Relaxed structures: Fm-3m ScN(100) on Immm Na2PtO2(001)

4 cells of ScN(100) on 3 of Na2PtO2(001), with [001] along [010]; the film is strained by +4.5% and +0.8% in the plane and −0.9% along its normal. The learned potential PET-MAD placed the film on the substrate, for up to three pairs of terminations. DFT then relaxed up to 6 Å on each side of the interface, with the rest of the substrate held and the rest of the film rigid, and the same atoms of each slab alone.

The interface (40 N, 24 Na, 24 O, 12 Pt and 40 Sc atoms), relaxed in r2SCAN+rVV10:
140
Lattice="0 4.5388 0 -9.4078 0 0 0 0 53.76" pbc="T T F"
Na -6.273 0.01 7.283
Na -3.137 0.01 7.283
Na -0.001 0.01 7.283
O -9.403 2.278 7.454
O -6.267 2.278 7.454
O -3.131 2.278 7.454
Pt -7.836 2.269 8.754
Pt -4.7 2.269 8.754
Pt -1.564 2.269 8.754
O -9.403 2.271 10.086
O -6.267 2.271 10.086
O -3.131 2.271 10.086
Na -6.275 0.001 10.471
Na -3.139 0.001 10.471
Na -0.003 0.001 10.471
Na -7.834 2.269 11.819
Na -4.698 2.269 11.819
Na -1.562 2.269 11.819
O -7.84 0 12.174
O -4.704 0 12.174
O -1.568 0 12.174
Pt -6.272 0 13.498
Pt -3.136 0 13.498
Pt 0 0 13.498
O -7.84 0 14.823
O -4.704 0 14.823
O -1.568 0 14.823
Na -7.84 2.269 15.144
Na -4.704 2.269 15.144
Na -1.568 2.269 15.144
Na -6.272 0 16.528
Na -3.136 0 16.528
Na 0 0 16.528
O -6.272 2.269 16.849
O -3.136 2.269 16.849
O 0 2.269 16.849
Pt -7.84 2.269 18.174
Pt -4.704 2.269 18.174
Pt -1.568 2.269 18.174
O -9.405 2.24 19.487
O -3.138 2.239 19.487
O -6.272 2.337 19.491
Na -9.4 4.505 19.81
Na -3.148 4.504 19.811
Na -6.275 0.084 19.853
Na -1.566 2.041 21.218
Na -7.833 2.39 21.183
Na -4.707 2.385 21.182
O -1.569 4.234 21.458
O -7.81 0.18 21.599
O -4.736 0.175 21.599
Pt -3.123 4.329 22.812
Pt -0.014 4.332 22.812
Pt -6.273 0.196 22.96
O -1.568 3.685 23.992
O -7.96 0.19 24.202
O -4.587 0.183 24.201
Na -7.996 2.466 24.281
Na -4.547 2.458 24.281
Na -1.57 1.404 24.36
Sc -8.526 0.585 26.591
Sc -4.009 0.585 26.595
N -1.562 0.704 26.637
N -8.573 2.853 26.634
N -3.955 2.853 26.635
Sc -1.566 2.983 26.641
N -6.266 0.658 26.731
Sc -6.268 2.888 26.788
N -8.618 0.611 28.807
N -3.918 0.61 28.807
Sc -1.561 0.65 28.776
Sc -8.641 2.89 28.812
N -6.268 2.899 28.848
Sc -3.892 2.89 28.813
N -1.563 2.929 28.78
Sc -6.267 0.623 28.865
Sc -8.634 0.627 31.026
Sc -3.899 0.627 31.026
N -1.563 0.639 31.031
N -8.629 2.893 31.032
N -3.904 2.892 31.032
Sc -1.563 2.902 31.034
N -6.268 0.63 31.053
Sc -6.268 2.894 31.053
N -8.619 0.628 33.241
Sc -6.267 0.628 33.241
N -3.915 0.628 33.241
Sc -1.563 0.628 33.241
Sc -8.619 2.898 33.241
N -6.267 2.898 33.241
Sc -3.915 2.898 33.241
N -1.563 2.898 33.241
Sc -8.619 0.628 35.473
N -6.267 0.628 35.473
Sc -3.915 0.628 35.473
N -1.563 0.628 35.473
N -8.619 2.898 35.473
Sc -6.267 2.898 35.473
N -3.915 2.898 35.473
Sc -1.563 2.898 35.473
N -8.619 0.628 37.705
Sc -6.267 0.628 37.705
N -3.915 0.628 37.705
Sc -1.563 0.628 37.705
Sc -8.619 2.898 37.705
N -6.267 2.898 37.705
Sc -3.915 2.898 37.705
N -1.563 2.898 37.705
Sc -8.619 0.628 39.937
N -6.267 0.628 39.937
Sc -3.915 0.628 39.937
N -1.563 0.628 39.937
N -8.619 2.898 39.937
Sc -6.267 2.898 39.937
N -3.915 2.898 39.937
Sc -1.563 2.898 39.937
N -8.619 0.628 42.17
Sc -6.267 0.628 42.17
N -3.915 0.628 42.17
Sc -1.563 0.628 42.17
Sc -8.619 2.898 42.17
N -6.267 2.898 42.17
Sc -3.915 2.898 42.17
N -1.563 2.898 42.17
Sc -8.614 0.628 44.371
N -6.27 0.628 44.386
Sc -3.91 0.628 44.371
N -1.566 0.628 44.386
N -8.622 2.897 44.386
Sc -6.262 2.897 44.371
N -3.918 2.897 44.386
Sc -1.558 2.897 44.371
N -8.619 0.627 46.541
Sc -6.266 0.626 46.511
N -3.915 0.627 46.541
Sc -1.562 0.626 46.511
Sc -8.618 2.896 46.511
N -6.267 2.897 46.541
Sc -3.914 2.896 46.511
N -1.563 2.897 46.541

The strained slab of Fm-3m ScN(100) alone (40 N and 40 Sc atoms), relaxed in r2SCAN+rVV10:
80
Lattice="0 4.5388 0 -9.4078 0 0 0 0 33.6" pbc="T T F"
Sc -8.617 0.627 6.862
N -6.267 0.628 6.852
Sc -3.913 0.627 6.862
N -1.563 0.628 6.852
N -8.619 2.897 6.852
Sc -6.265 2.896 6.862
N -3.915 2.897 6.852
Sc -1.562 2.896 6.862
N -8.618 0.627 8.998
Sc -6.266 0.627 9.006
N -3.914 0.627 8.998
Sc -1.562 0.627 9.006
Sc -8.618 2.896 9.006
N -6.266 2.897 8.998
Sc -3.914 2.896 9.006
N -1.562 2.897 8.998
Sc -8.618 0.627 11.226
N -6.266 0.627 11.226
Sc -3.914 0.627 11.226
N -1.562 0.627 11.226
N -8.618 2.897 11.226
Sc -6.266 2.896 11.226
N -3.914 2.897 11.226
Sc -1.562 2.896 11.226
N -8.618 0.627 13.434
Sc -6.266 0.627 13.434
N -3.914 0.627 13.434
Sc -1.562 0.627 13.434
Sc -8.618 2.896 13.434
N -6.266 2.896 13.434
Sc -3.914 2.896 13.434
N -1.562 2.896 13.434
Sc -8.618 0.627 15.666
N -6.266 0.627 15.666
Sc -3.914 0.627 15.666
N -1.562 0.627 15.666
N -8.618 2.896 15.666
Sc -6.266 2.896 15.666
N -3.914 2.896 15.666
Sc -1.562 2.896 15.666
N -8.618 0.627 17.898
Sc -6.266 0.627 17.898
N -3.914 0.627 17.898
Sc -1.562 0.627 17.898
Sc -8.618 2.896 17.898
N -6.266 2.896 17.898
Sc -3.914 2.896 17.898
N -1.562 2.896 17.898
Sc -8.618 0.627 20.13
N -6.266 0.627 20.13
Sc -3.914 0.627 20.13
N -1.562 0.627 20.13
N -8.618 2.896 20.13
Sc -6.266 2.896 20.13
N -3.914 2.896 20.13
Sc -1.562 2.896 20.13
N -8.618 0.627 22.362
Sc -6.266 0.627 22.362
N -3.914 0.627 22.362
Sc -1.562 0.627 22.362
Sc -8.618 2.896 22.362
N -6.266 2.896 22.362
Sc -3.914 2.896 22.362
N -1.562 2.896 22.362
Sc -8.613 0.626 24.564
N -6.269 0.627 24.579
Sc -3.909 0.626 24.564
N -1.565 0.627 24.579
N -8.621 2.896 24.579
Sc -6.261 2.896 24.564
N -3.917 2.896 24.579
Sc -1.557 2.896 24.564
N -8.619 0.626 26.734
Sc -6.265 0.625 26.703
N -3.915 0.626 26.734
Sc -1.561 0.625 26.703
Sc -8.617 2.894 26.703
N -6.267 2.896 26.734
Sc -3.913 2.894 26.703
N -1.563 2.896 26.734
